Relaxed structures: Im-3m Na(110) on Fd-3m LuRh2(110)

6 cells of Na(110) on 2 of LuRh2(110), with [1-1-1] along [001]; the film is strained by +2.0% and +2.0% in the plane and −1.5% along its normal. The learned potential PET-MAD placed the film on the substrate, for up to three pairs of terminations. DFT then relaxed up to 6 Å on each side of the interface, with the rest of the substrate held and the rest of the film rigid, and the same atoms of each slab alone.

The interface (Lu20Na24Rh40), relaxed in r2SCAN+rVV10:
84
Lattice="0 7.3894 0 -10.4503 0 0 0 0 35.84" pbc="T T F"
Lu -10.449 1.974 6.998
Lu -5.224 1.974 6.998
Rh -9.14 4.62 7.031
Rh -6.526 4.613 7.03
Rh -3.915 4.62 7.031
Rh -1.3 4.613 7.03
Lu -7.839 7.254 6.996
Lu -2.614 7.254 6.996
Rh -7.837 2.686 8.029
Rh -2.611 2.686 8.029
Rh -5.227 6.549 8.028
Rh -0.002 6.549 8.028
Rh -9.138 0.918 9.461
Rh -6.525 0.927 9.463
Rh -3.913 0.918 9.461
Rh -1.3 0.927 9.463
Lu -5.226 3.728 9.507
Lu 0 3.728 9.507
Lu -7.836 5.504 9.509
Lu -2.611 5.504 9.509
Rh -7.839 2.798 10.678
Rh -2.614 2.798 10.678
Rh -5.224 6.437 10.679
Rh 0.001 6.437 10.679
Lu -7.838 0 12.04
Lu -2.613 0 12.04
Lu -5.225 1.847 12.04
Lu 0 1.847 12.04
Rh -9.144 4.618 12.04
Rh -6.531 4.618 12.04
Rh -3.919 4.618 12.04
Rh -1.306 4.618 12.04
Rh -7.829 2.741 13.273
Rh -2.623 2.759 13.283
Rh -5.213 6.481 13.283
Rh -0.011 6.491 13.267
Rh -9.143 0.916 14.618
Rh -6.528 0.907 14.634
Rh -3.919 0.928 14.646
Rh -1.309 0.938 14.627
Lu -0.006 3.707 14.642
Lu -7.83 5.527 14.638
Lu -5.221 3.684 14.68
Lu -2.621 5.544 14.679
Rh -7.832 2.805 15.843
Rh -0.016 6.415 15.831
Rh -2.616 2.836 15.869
Rh -5.215 6.404 15.868
Rh -9.14 4.625 17.156
Rh -6.542 4.606 17.205
Rh -1.302 4.636 17.243
Lu -10.439 1.942 17.27
Lu -5.242 1.914 17.348
Rh -3.93 4.603 17.268
Lu -7.852 7.289 17.275
Lu -2.604 7.344 17.321
Rh -7.894 2.445 18.388
Rh -2.556 2.479 18.416
Rh -5.221 6.75 18.417
Rh -10.44 6.801 18.363
Na -2.599 5.152 19.919
Na -5.939 4.161 19.976
Na -9.646 4.475 19.962
Na -7.346 0.381 20.469
Na -3.928 1.018 20.525
Na -0.448 1.261 20.504
Na -8.769 2.705 23.103
Na -1.964 3.558 23.101
Na -5.356 5.48 23.146
Na -8.997 6.342 23.241
Na -1.963 7.264 23.333
Na -5.45 1.724 23.426
Na -7.145 0.184 26.138
Na -0.178 1.415 26.138
Na -3.661 2.647 26.138
Na -7.145 3.878 26.138
Na -0.178 5.11 26.138
Na -3.661 6.342 26.138
Na -1.919 0.188 29.05
Na -5.403 1.419 29.05
Na -8.886 2.651 29.05
Na -1.919 3.882 29.05
Na -5.403 5.114 29.05
Na -8.886 6.346 29.05

The strained slab of Im-3m Na(110) alone (Na24), relaxed in r2SCAN+rVV10:
24
Lattice="0 7.3894 0 -10.4503 0 0 0 0 22.4" pbc="T T F"
Na -7.12 0.161 6.916
Na -0.152 1.386 6.903
Na -3.638 2.622 6.915
Na -7.118 3.855 6.908
Na -0.153 5.079 6.911
Na -3.635 6.317 6.91
Na -1.895 0.162 9.689
Na -5.38 1.391 9.697
Na -8.864 2.618 9.688
Na -1.897 3.856 9.695
Na -5.38 5.087 9.691
Na -8.863 6.311 9.693
Na -7.123 0.161 12.641
Na -0.156 1.392 12.641
Na -3.639 2.624 12.641
Na -7.123 3.856 12.641
Na -0.156 5.087 12.641
Na -3.639 6.319 12.641
Na -1.897 0.165 15.553
Na -5.381 1.396 15.553
Na -8.864 2.628 15.553
Na -1.897 3.86 15.553
Na -5.381 5.091 15.553
Na -8.864 6.323 15.553

The interface (Lu20Na24Rh40), relaxed in r2SCAN+rVV10:
84
Lattice="0 7.3894 0 -10.4503 0 0 0 0 36" pbc="T T F"
Rh -7.833 3.095 6.561
Rh -2.608 3.095 6.561
Lu -10.446 3.509 7.598
Lu -5.221 3.509 7.598
Lu -7.836 5.571 7.714
Lu -2.611 5.571 7.714
Rh -9.137 0.925 7.8
Rh -6.529 0.929 7.797
Rh -3.912 0.925 7.8
Rh -1.304 0.929 7.797
Rh -10.449 6.382 8.832
Rh -5.224 6.382 8.832
Rh -7.832 2.73 9.061
Rh -2.607 2.73 9.061
Lu -10.448 1.824 10.28
Lu -5.223 1.824 10.28
Rh -9.15 4.605 10.27
Rh -6.523 4.606 10.27
Rh -3.925 4.605 10.27
Rh -1.298 4.606 10.27
Lu -7.837 7.381 10.281
Lu -2.611 7.381 10.281
Rh -5.225 6.486 11.51
Rh 0.001 6.486 11.51
Rh -7.837 2.784 11.61
Rh -2.612 2.784 11.61
Rh -9.144 0.924 12.879
Rh -6.531 0.924 12.879
Rh -3.919 0.924 12.879
Rh -1.306 0.924 12.879
Lu -5.225 3.695 12.879
Lu 0 3.695 12.879
Lu -7.838 5.542 12.879
Lu -2.613 5.542 12.879
Rh -7.837 2.752 14.172
Rh -2.612 2.751 14.171
Rh -5.218 6.479 14.201
Rh -0.007 6.477 14.2
Lu -7.838 0.008 15.452
Lu -5.226 1.813 15.455
Lu 0 1.814 15.454
Rh -9.149 4.611 15.463
Rh -6.526 4.613 15.463
Rh -3.919 4.604 15.487
Rh -1.307 4.604 15.489
Lu -2.613 7.38 15.463
Rh -7.835 2.722 16.688
Rh -2.617 2.678 16.685
Rh -10.445 6.461 16.872
Rh -5.227 6.46 16.874
Lu -7.832 5.605 17.942
Rh -9.133 0.986 18.018
Rh -6.537 0.983 18.022
Lu -5.208 3.586 18.026
Lu -0.009 3.597 18.018
Lu -2.613 5.637 18.011
Rh -3.924 0.959 18.063
Rh -1.295 0.965 18.055
Rh -2.599 3.233 19.175
Rh -7.827 3.301 19.207
Na -10.236 6.294 20.148
Na -5.455 6.23 20.199
Na -2.607 0.839 20.813
Na -5.725 2.019 20.818
Na -9.959 2.057 20.802
Na -2.616 4.605 21.574
Na -7.911 4.548 22.126
Na -7.898 0.88 23.653
Na -0.649 6.135 23.838
Na -4.36 7.153 23.823
Na -1.083 2.367 23.914
Na -4.74 3.485 23.914
Na -2.716 1.062 26.655
Na -6.199 2.293 26.655
Na -9.682 3.525 26.655
Na -2.716 4.757 26.655
Na -6.199 5.988 26.655
Na -9.682 7.22 26.655
Na -7.94 1.066 29.567
Na -0.974 2.297 29.567
Na -4.457 3.529 29.567
Na -7.94 4.761 29.567
Na -0.974 5.992 29.567
Na -4.457 7.224 29.567

The interface (Lu20Na24Rh40), relaxed in r2SCAN+rVV10:
84
Lattice="0 7.3894 0 -10.4503 0 0 0 0 35.84" pbc="T T F"
Rh -7.836 3.035 6.586
Rh -2.611 3.035 6.586
Rh -10.448 6.205 6.585
Rh -5.223 6.205 6.585
Lu -10.448 3.604 7.595
Lu -5.223 3.604 7.595
Lu -7.835 5.625 7.598
Lu -2.61 5.625 7.598
Rh -9.143 0.923 7.789
Rh -6.533 0.921 7.79
Rh -3.918 0.923 7.789
Rh -1.308 0.921 7.79
Rh -7.835 2.77 9.088
Rh -2.61 2.77 9.088
Rh -10.446 6.462 9.086
Rh -5.221 6.462 9.086
Lu -5.224 1.848 10.312
Lu 0.001 1.848 10.312
Lu -7.838 7.383 10.311
Lu -2.612 7.383 10.311
Rh -9.143 4.618 10.37
Rh -6.531 4.619 10.367
Rh -3.918 4.618 10.37
Rh -1.306 4.619 10.367
Rh -7.838 2.771 11.675
Rh -2.613 2.771 11.675
Rh -5.225 6.466 11.675
Rh 0 6.466 11.675
Rh -9.144 0.924 12.981
Rh -6.531 0.924 12.981
Rh -3.919 0.924 12.981
Rh -1.306 0.924 12.981
Lu -5.225 3.695 12.981
Lu 0 3.695 12.981
Lu -7.838 5.542 12.981
Lu -2.613 5.542 12.981
Rh -7.853 2.716 14.346
Rh -2.597 2.737 14.332
Rh -10.434 6.519 14.346
Rh -5.239 6.501 14.332
Lu -7.833 0.048 15.521
Lu -2.613 0.046 15.5
Lu -5.222 1.802 15.502
Lu -0.001 1.799 15.52
Rh -9.141 4.619 15.585
Rh -6.537 4.598 15.561
Rh -3.916 4.62 15.552
Rh -1.294 4.636 15.562
Rh -7.845 2.793 16.987
Rh -2.591 2.831 16.96
Rh -10.436 6.443 16.986
Rh -5.243 6.405 16.96
Lu -5.238 3.625 17.928
Lu -2.585 5.614 17.927
Rh -3.909 0.918 17.965
Lu -10.434 3.553 17.984
Lu -7.846 5.675 17.98
Rh -6.505 0.924 18.099
Rh -1.311 0.931 18.1
Rh -9.133 0.918 18.176
Na -3.121 2.59 20.29
Na -4.673 6.655 20.305
Na -7.564 3.179 20.377
Na -0.254 6.04 20.388
Na -7.636 0.093 20.823
Na -0.166 1.732 20.831
Na -2.123 4.152 23.335
Na -5.606 1.564 23.45
Na -5.722 5.151 23.352
Na -2.238 0.35 23.46
Na -9.095 2.881 23.645
Na -9.196 6.51 23.67
Na -7.407 0.363 26.408
Na -0.44 1.594 26.408
Na -3.923 2.826 26.408
Na -7.407 4.058 26.408
Na -0.44 5.289 26.408
Na -3.923 6.521 26.408
Na -2.181 0.367 29.32
Na -5.665 1.598 29.32
Na -9.148 2.83 29.32
Na -2.181 4.062 29.32
Na -5.665 5.293 29.32
Na -9.148 6.525 29.32
